Relaxed structures from a DFT study of interstitial S at the 1/2⟨110⟩ 60° dislocation in Cu (Fm-3m)

They can include metastable forms and reference structures, such as a clean host or a free molecule. Learned potentials proposed many of the starting structures, and made any amorphous part.

The defect in the perfect supercell (Cu243S), relaxed in PBEsol with the first 33 atoms held:
244
Lattice="19.6389 0 1.2598 10.9105 18.5157 1.2598 0 0 7.559" pbc="T T T"
Cu 9.456 4.115 1.26
Cu 6.546 6.172 1.26
Cu 15.275 6.172 1.26
Cu 10.183 2.057 2.52
Cu 7.274 4.115 2.52
Cu 11.638 4.115 2.52
Cu 4.364 6.172 2.52
Cu 18.912 8.229 2.52
Cu 23.276 8.229 2.52
Cu 20.366 10.287 2.52
Cu 9.456 4.115 3.78
Cu 6.546 6.172 3.78
Cu 15.275 6.172 3.78
Cu 21.094 8.229 3.78
Cu 10.183 2.057 5.039
Cu 7.274 4.115 5.039
Cu 11.638 4.115 5.039
Cu 4.364 6.172 5.039
Cu 18.912 8.229 5.039
Cu 23.276 8.229 5.039
Cu 20.366 10.287 5.039
Cu 9.456 4.115 6.299
Cu 6.546 6.172 6.299
Cu 15.275 6.172 6.299
Cu 21.094 8.229 6.299
Cu 10.183 2.057 7.559
Cu 7.274 4.115 7.559
Cu 11.638 4.115 7.559
Cu 4.364 6.172 7.559
Cu 18.912 8.229 7.559
Cu 23.276 8.229 7.559
Cu 20.366 10.287 7.559
Cu 21.094 8.229 8.819
Cu 2.318 0.193 1.244
Cu 9.455 10.235 1.25
Cu 6.577 0.009 1.261
Cu 10.915 0.003 1.264
Cu 15.267 0.005 1.273
Cu 19.638 0.089 1.281
Cu 3.693 2.138 1.258
Cu 8.013 2.062 1.26
Cu 12.362 2.059 1.264
Cu 16.72 2.082 1.272
Cu 5.11 4.14 1.26
Cu 13.819 4.11 1.266
Cu 10.911 6.16 1.259
Cu 7.999 8.206 1.256
Cu 12.369 8.201 1.259
Cu 13.831 10.249 1.255
Cu 10.911 12.282 1.282
S 11.035 15.328 1.739
Cu 4.415 0.019 2.526
Cu 8.744 0.004 2.522
Cu 13.09 0.002 2.526
Cu 17.441 0.037 2.546
Cu 1.454 2.122 2.528
Cu 5.84 2.067 2.523
Cu 14.546 2.06 2.527
Cu 18.898 2.117 2.528
Cu 2.912 4.14 2.522
Cu 15.998 4.125 2.526
Cu 20.364 4.151 2.519
Cu 8.729 6.159 2.52
Cu 13.095 6.16 2.522
Cu 17.454 6.184 2.519
Cu 21.822 6.187 2.52
Cu 5.801 8.204 2.519
Cu 10.184 8.198 2.519
Cu 14.552 8.215 2.518
Cu 7.215 10.205 2.52
Cu 11.645 10.239 2.521
Cu 16.005 10.287 2.506
Cu 24.706 10.277 2.517
Cu 8.589 12.147 2.505
Cu 13.12 12.283 2.523
Cu 17.461 12.343 2.506
Cu 21.807 12.342 2.516
Cu 26.129 12.323 2.513
Cu 14.62 14.401 2.523
Cu 18.923 14.402 2.519
Cu 23.25 14.399 2.524
Cu 27.559 14.375 2.546
Cu 16.051 16.468 2.52
Cu 20.375 16.462 2.524
Cu 24.706 16.459 2.535
Cu 28.94 16.569 2.474
Cu 9.827 14.028 2.802
Cu 11.865 16.91 2.786
Cu 12.336 14.419 3.711
Cu 2.175 0.001 3.754
Cu 6.574 0.003 3.784
Cu 10.915 0.003 3.783
Cu 15.256 0.012 3.79
Cu 3.636 2.058 3.775
Cu 8.009 2.06 3.782
Cu 12.363 2.061 3.782
Cu 16.722 2.078 3.792
Cu 5.091 4.114 3.78
Cu 13.819 4.112 3.782
Cu 18.177 4.146 3.785
Cu 10.911 6.158 3.78
Cu 19.637 6.188 3.781
Cu 7.998 8.205 3.784
Cu 12.371 8.203 3.781
Cu 16.731 8.232 3.772
Cu 9.453 10.229 3.787
Cu 13.834 10.257 3.775
Cu 18.189 10.284 3.77
Cu 22.535 10.282 3.78
Cu 10.945 12.224 3.837
Cu 15.299 12.33 3.761
Cu 19.638 12.342 3.773
Cu 23.967 12.335 3.781
Cu 16.764 14.399 3.777
Cu 21.093 14.401 3.781
Cu 25.398 14.393 3.789
Cu 13.939 16.465 3.831
Cu 18.208 16.461 3.782
Cu 22.542 16.461 3.788
Cu 26.872 16.46 3.808
Cu 19.575 0.162 3.87
Cu 4.374 0.003 5.03
Cu 8.746 0.002 5.042
Cu 13.082 0.006 5.046
Cu 1.453 2.072 5.033
Cu 5.823 2.059 5.037
Cu 14.538 2.065 5.044
Cu 2.909 4.121 5.037
Cu 15.996 4.126 5.043
Cu 20.363 4.148 5.045
Cu 8.729 6.164 5.042
Cu 13.096 6.157 5.039
Cu 17.452 6.189 5.038
Cu 21.822 6.183 5.041
Cu 5.819 8.231 5.041
Cu 10.187 8.203 5.043
Cu 14.556 8.207 5.033
Cu 7.274 10.29 5.037
Cu 16.016 10.274 5.024
Cu 24.707 10.275 5.044
Cu 13.117 12.331 5.006
Cu 17.476 12.336 5.023
Cu 21.802 12.341 5.04
Cu 26.125 12.322 5.049
Cu 8.727 12.353 5.014
Cu 14.569 14.386 5.003
Cu 18.937 14.402 5.034
Cu 23.25 14.399 5.047
Cu 20.376 16.462 5.042
Cu 17.428 0.019 5.055
Cu 18.886 2.131 5.078
Cu 11.659 10.234 5.061
Cu 10.17 14.399 5.121
Cu 27.461 14.409 5.133
Cu 11.64 16.473 5.117
Cu 16.056 16.456 5.059
Cu 24.711 16.461 5.056
Cu 29.094 16.455 5.052
Cu 12.403 14.376 6.224
Cu 2.2 0.026 6.297
Cu 6.57 0.006 6.293
Cu 10.915 0.003 6.304
Cu 15.253 0.016 6.306
Cu 19.622 0.041 6.333
Cu 3.643 2.067 6.298
Cu 8.009 2.061 6.297
Cu 12.363 2.059 6.304
Cu 16.711 2.085 6.309
Cu 5.093 4.116 6.298
Cu 13.819 4.112 6.303
Cu 18.169 4.155 6.311
Cu 10.913 6.158 6.3
Cu 19.636 6.188 6.3
Cu 8.001 8.225 6.298
Cu 12.375 8.194 6.305
Cu 16.731 8.234 6.296
Cu 13.844 10.237 6.273
Cu 9.457 10.278 6.29
Cu 18.186 10.286 6.295
Cu 22.539 10.283 6.301
Cu 10.926 12.31 6.319
Cu 15.309 12.324 6.261
Cu 19.635 12.342 6.297
Cu 23.971 12.339 6.305
Cu 16.786 14.396 6.269
Cu 21.091 14.401 6.302
Cu 25.38 14.403 6.341
Cu 13.856 16.455 6.315
Cu 18.217 16.461 6.305
Cu 22.541 16.461 6.306
Cu 26.886 16.481 6.319
Cu 4.415 0.02 7.548
Cu 1.458 2.117 7.55
Cu 13.142 12.223 7.481
Cu 10.132 14.338 7.523
Cu 14.684 14.397 7.477
Cu 11.684 16.526 7.527
Cu 8.742 0.004 7.56
Cu 13.089 0.003 7.569
Cu 17.427 0.054 7.554
Cu 5.841 2.067 7.555
Cu 14.542 2.061 7.568
Cu 18.899 2.102 7.569
Cu 2.912 4.141 7.555
Cu 15.995 4.127 7.566
Cu 20.361 4.139 7.554
Cu 8.727 6.163 7.557
Cu 13.097 6.155 7.563
Cu 17.451 6.191 7.561
Cu 21.82 6.181 7.556
Cu 5.817 8.227 7.558
Cu 10.185 8.207 7.553
Cu 14.554 8.213 7.558
Cu 11.644 10.244 7.561
Cu 7.266 10.278 7.56
Cu 16.005 10.286 7.55
Cu 24.726 10.287 7.558
Cu 8.709 12.321 7.559
Cu 17.46 12.344 7.551
Cu 21.805 12.342 7.559
Cu 26.171 12.345 7.556
Cu 18.928 14.401 7.556
Cu 23.239 14.403 7.575
Cu 27.596 14.407 7.595
Cu 16.044 16.469 7.56
Cu 20.379 16.461 7.563
Cu 24.703 16.468 7.569
Cu 29.066 16.483 7.552
Cu 12.682 14.192 8.637
Cu 18.176 4.145 8.822
Cu 19.637 6.186 8.817
Cu 16.73 8.235 8.816
Cu 18.187 10.285 8.812
Cu 22.539 10.284 8.817
Cu 15.277 12.345 8.798
Cu 19.635 12.342 8.816
Cu 23.978 12.341 8.814
Cu 16.773 14.406 8.811
Cu 21.082 14.401 8.824
Cu 25.416 14.4 8.832
Cu 13.883 16.482 8.838
Cu 18.213 16.465 8.819
Cu 22.542 16.462 8.828
Cu 26.852 16.467 8.817
